Relaxed surfaces of Sr2AlCoO6 (Fm-3m)

Miller indices refer to the conventional cell with roughly a = 7.6 Å. A slab's termination, or an adsorbate's site, needn't be the most stable one. Unless it was free, the lattice is the bulk crystal's, which may come from another functional.

A (210) slab (7 Al, 7 Co, 42 O and 14 Sr atoms, net moment 18 μB), relaxed in r2SCAN:
70
Lattice="7.5332 0 0 -3.7666 8.4224 0 0 0 27.2062" pbc="T T F"
O 2.411 6.97 7.47
O 1.21 6.179 7.66
Sr 5.687 1.096 7.85
O -1.839 6.498 8.153
O 3.882 2.619 8.614
O -0.136 2.657 8.626
Co 3.954 6.885 8.623
Al -0.18 6.847 8.688
O 3.944 0.023 9.207
O -0.005 0.064 9.325
Sr 1.845 4.047 9.292
Sr 5.646 4.179 9.516
O 3.657 5.823 10.019
O 0.037 5.842 10.107
Al 0.041 1.738 10.207
O 1.935 1.68 10.239
Co 3.763 1.736 10.177
O 5.624 1.673 10.3
O 0.011 3.42 11.114
O 3.742 3.374 11.073
Sr 1.864 7.624 11.153
Sr -1.872 7.661 11.191
O -1.891 5.092 11.843
O 3.748 0.814 11.92
O 0.028 0.868 11.93
Co 0.013 5.049 11.896
O 1.865 5.066 11.874
Al 3.747 5.029 11.954
O -0.005 6.712 12.691
O 3.76 6.749 12.672
Sr 1.899 2.54 12.781
Sr 5.648 2.539 12.787
Co 0 0 13.603
Al 3.767 0 13.603
O 5.677 0.012 13.587
O -0.011 4.238 13.575
O 3.777 4.185 13.631
O -1.91 8.411 13.619
Sr -1.881 5.883 14.419
Sr 1.868 5.882 14.425
O 0.006 1.673 14.534
O 3.771 1.71 14.515
Al 0.019 3.393 15.252
O 1.901 3.356 15.332
Co 3.753 3.374 15.31
O 0.019 7.608 15.286
O 3.738 7.554 15.276
O 5.658 3.33 15.363
Sr 5.639 0.761 16.015
Sr 1.903 0.798 16.053
O 0.024 5.049 16.133
O 3.756 5.002 16.092
O -1.857 6.749 16.906
Co 0.003 6.686 17.029
O 1.831 6.743 16.968
Al 3.726 6.684 16.999
O 3.73 2.58 17.1
O 0.11 2.6 17.187
Sr -1.879 4.243 17.69
Sr 1.922 4.375 17.914
O 3.771 8.358 17.881
O -0.178 8.399 17.999
Al 3.947 1.576 18.518
Co -0.187 1.537 18.583
O -0.116 5.803 18.592
O 3.903 5.766 18.58
O 5.606 1.924 19.054
Sr -1.921 7.326 19.357
O 2.557 2.243 19.546
O 1.355 1.453 19.736

A (210) slab (7 Al, 7 Co, 42 O and 14 Sr atoms, net moment 18 μB), relaxed in r2SCAN with the first 30 atoms held:
70
Lattice="7.5332 0 0 -3.7666 8.4224 0 0 0 28.0115" pbc="T T F"
Sr 1.883 2.527 11.896
Sr 5.65 2.527 11.896
O 3.767 6.723 11.889
O 0 6.753 11.904
Al 0 0 12.739
O 1.9 0 12.739
Co 3.767 0 12.739
O 5.633 0 12.739
O 3.767 4.219 12.724
O 0 4.204 12.753
O 0 1.699 13.588
O 3.767 1.67 13.574
Sr -1.883 5.896 13.581
Sr 1.883 5.896 13.581
Co 0 3.369 14.423
O 1.867 3.369 14.423
Al 3.767 3.369 14.423
O 5.666 3.369 14.423
O 0 7.588 14.408
O 3.767 7.573 14.438
Sr 1.883 0.842 15.265
Sr 5.65 0.842 15.265
O 0 5.039 15.258
O 3.767 5.068 15.273
O 0 2.534 16.093
O 3.767 2.519 16.122
O -1.9 6.738 16.108
Al 0 6.738 16.108
O 1.9 6.738 16.108
Co 3.767 6.738 16.108
O 0 2.659 7.767
O 0 0.136 8.471
Sr -1.809 4.176 8.707
Sr 1.809 4.176 8.707
O 2.158 1.626 9.054
O 5.375 1.626 9.054
Co 0 1.652 9.17
O 0 5.84 9.331
O 3.767 5.814 9.398
Al 3.767 1.77 9.63
O 0 3.285 10.223
O 3.767 3.438 10.182
Sr -1.915 7.568 10.164
Sr 1.915 7.568 10.164
O 3.767 0.749 11.047
O 0 0.823 10.962
Al 0 5.089 11.037
O -1.903 5.056 11.057
O 1.903 5.056 11.057
Co 3.767 5.094 11.066
Sr 1.881 4.165 16.933
Sr 5.652 4.165 16.933
O 0 8.402 16.952
O 3.767 8.393 17.116
Al 0 1.792 17.7
O 1.824 1.533 17.838
O 5.709 1.533 17.838
O 0 5.866 17.769
O 3.767 5.936 17.847
Co 3.767 1.615 17.874
O 3.767 3.258 18.519
Sr -1.784 7.487 18.616
Sr 1.784 7.487 18.616
O 0 3.344 18.741
O 3.767 0.813 19.334
Al 3.767 4.81 19.266
Co 0 4.975 19.467
O -2.056 5.093 19.638
O 2.056 5.093 19.638
O 0 6.394 20.322

A (110) slab (4 Al, 4 Co, 24 O and 8 Sr atoms, net moment 12 μB), relaxed in r2SCAN:
40
Lattice="5.3268 0 0 0 7.5332 0 0 0 26.077" pbc="T T F"
O 4.076 0 7.786
O 1.333 3.767 7.883
O 5.301 1.87 8.945
O 5.301 5.663 8.945
Sr 2.672 1.865 9.034
Sr 2.672 5.668 9.034
Co 0.149 3.767 9.07
Al 5.206 0 9.187
O 1.444 0 10.107
O 3.965 3.767 10.106
O 4.048 0 10.537
O 1.337 3.767 10.51
Co 2.643 0 11.703
Sr 0.004 1.889 11.733
O 2.659 1.869 11.668
Sr 0.004 5.644 11.733
O 2.659 5.665 11.668
Al 2.693 3.767 11.756
O 1.228 0 12.882
O 4.13 3.767 12.908
O 3.86 0 13.169
O 1.436 3.767 13.195
Al 5.297 0 14.321
Sr 2.659 1.878 14.344
Sr 2.659 5.655 14.344
O 0.005 1.898 14.409
Co 0.02 3.767 14.374
O 0.005 5.635 14.409
O 3.942 3.767 15.54
O 1.326 0 15.567
O 4.025 0 15.971
O 1.22 3.767 15.97
Al 2.785 3.767 16.89
Co 2.515 0 17.007
Sr 5.318 1.902 17.043
Sr 5.318 5.632 17.043
O 2.689 1.897 17.132
O 2.689 5.637 17.132
O 1.33 0 18.194
O 3.914 3.767 18.291

A (211) slab (7 Al, 7 Co, 42 O and 14 Sr atoms, net moment 18.1 μB), relaxed in r2SCAN:
70
Lattice="5.3268 0 0 0 13.048 0 0 0 26.1775" pbc="T T F"
O 0.217 3.377 7.433
O 4.806 9.941 7.462
Sr 0.024 1.201 8.386
Sr 5.291 7.612 8.539
O 2.615 7.676 8.633
O 2.861 1.252 8.653
Al 5.312 4.475 8.718
Co 0.002 10.944 8.668
O 3.914 5.459 9.033
O 1.365 11.984 8.995
O 1.265 5.539 9.237
O 4 11.962 9.162
Al 2.626 0.018 9.98
O 5.262 3.249 9.999
Sr 2.617 3.342 10.022
Co 2.661 6.569 9.952
O 0.154 9.724 9.978
Sr 2.713 9.755 10.131
O 1.208 1.067 10.704
O 4.072 7.589 10.724
O 3.946 1.122 10.769
O 1.407 7.623 10.859
Co 5.294 2.172 11.511
O 2.709 5.46 11.47
O 2.623 11.942 11.472
Sr 0.013 5.482 11.631
Al 0.038 8.652 11.609
Sr 5.315 11.987 11.632
O 1.335 3.252 12.27
O 3.995 3.265 12.31
O 4.007 9.795 12.293
O 1.357 9.801 12.361
O 5.312 1.095 13.038
Sr 2.616 1.098 13.066
Al 2.663 4.349 13.089
O 0.015 7.604 13.139
Sr 2.711 7.601 13.112
Co 2.663 10.873 13.089
O 3.97 11.945 13.817
O 1.332 5.433 13.868
O 3.992 5.446 13.907
O 1.32 11.951 13.885
Sr 5.314 3.217 14.546
Sr 0.011 9.759 14.546
Al 5.288 0.046 14.568
O 2.618 3.239 14.707
Co 0.033 6.526 14.666
O 2.704 9.804 14.706
O 3.92 1.076 15.318
O 1.381 7.577 15.409
O 1.254 1.11 15.453
O 4.119 7.632 15.474
Sr 2.614 11.992 16.047
Co 2.666 2.13 16.226
O 0.065 5.449 16.178
Sr 2.71 5.356 16.155
Al 2.7 8.681 16.198
O 5.173 12.022 16.199
O 4.062 3.16 16.94
O 1.327 9.785 17.016
O 1.412 3.24 17.145
O 3.962 9.763 17.182
O 2.711 1.022 17.545
Al 0.014 4.223 17.459
O 2.466 7.447 17.525
Co 5.325 10.802 17.51
Sr 0.035 1.087 17.639
Sr 5.303 7.498 17.792
O 5.11 5.322 18.744
O 0.521 11.806 18.716

A (311) slab (5 Al, 5 Co, 30 O and 10 Sr atoms, net moment 11.3 μB), relaxed in r2SCAN with the first 20 atoms held:
50
Lattice="5.3268 0 0 -2.6634 8.8335 0 0 0 26.1939" pbc="T T F"
Al 0 0 11.107
O 1.343 1.215 11.68
O 3.983 1.215 11.68
O 0 5.628 11.66
Sr 2.663 5.621 11.675
Co 2.663 2.409 12.243
O 1.343 3.603 12.806
O 3.983 3.603 12.806
Sr 0 8.03 12.811
O 2.663 8.023 12.826
Al 0 4.818 13.378
Sr 0 1.606 13.946
O 2.663 1.613 13.931
O -1.343 6.033 13.951
O 1.343 6.033 13.951
Co 2.663 7.227 14.514
O 0 4.008 15.097
Sr 2.663 4.015 15.082
O -1.343 8.421 15.077
O 1.343 8.421 15.077
Co 0 2.121 8.014
O 1.489 2.947 7.972
O 3.838 2.947 7.972
O 0 7.297 8.348
Sr 2.663 7.14 8.426
Al 2.663 4.009 8.965
O 0 0.761 9.18
O -1.371 5.246 9.338
O 1.371 5.246 9.338
Sr 2.663 0.776 9.513
Co 0 6.446 9.885
O 2.663 3.137 10.501
O -1.339 7.647 10.497
O 1.339 7.647 10.497
Sr 0 3.33 10.677
Al 2.663 0.788 15.65
O 1.321 2.042 16.208
O 4.006 2.042 16.208
Sr 0 6.439 16.199
O 2.663 6.521 16.315
Co 0 3.181 16.842
Sr 0 0.044 17.254
O 2.663 0.051 17.356
O 1.333 4.384 17.456
O 3.993 4.384 17.456
Al 2.663 5.472 17.703
Sr 2.663 2.355 18.318
O 0 2.317 18.38
O -1.977 6.666 19.037
O 1.977 6.666 19.037
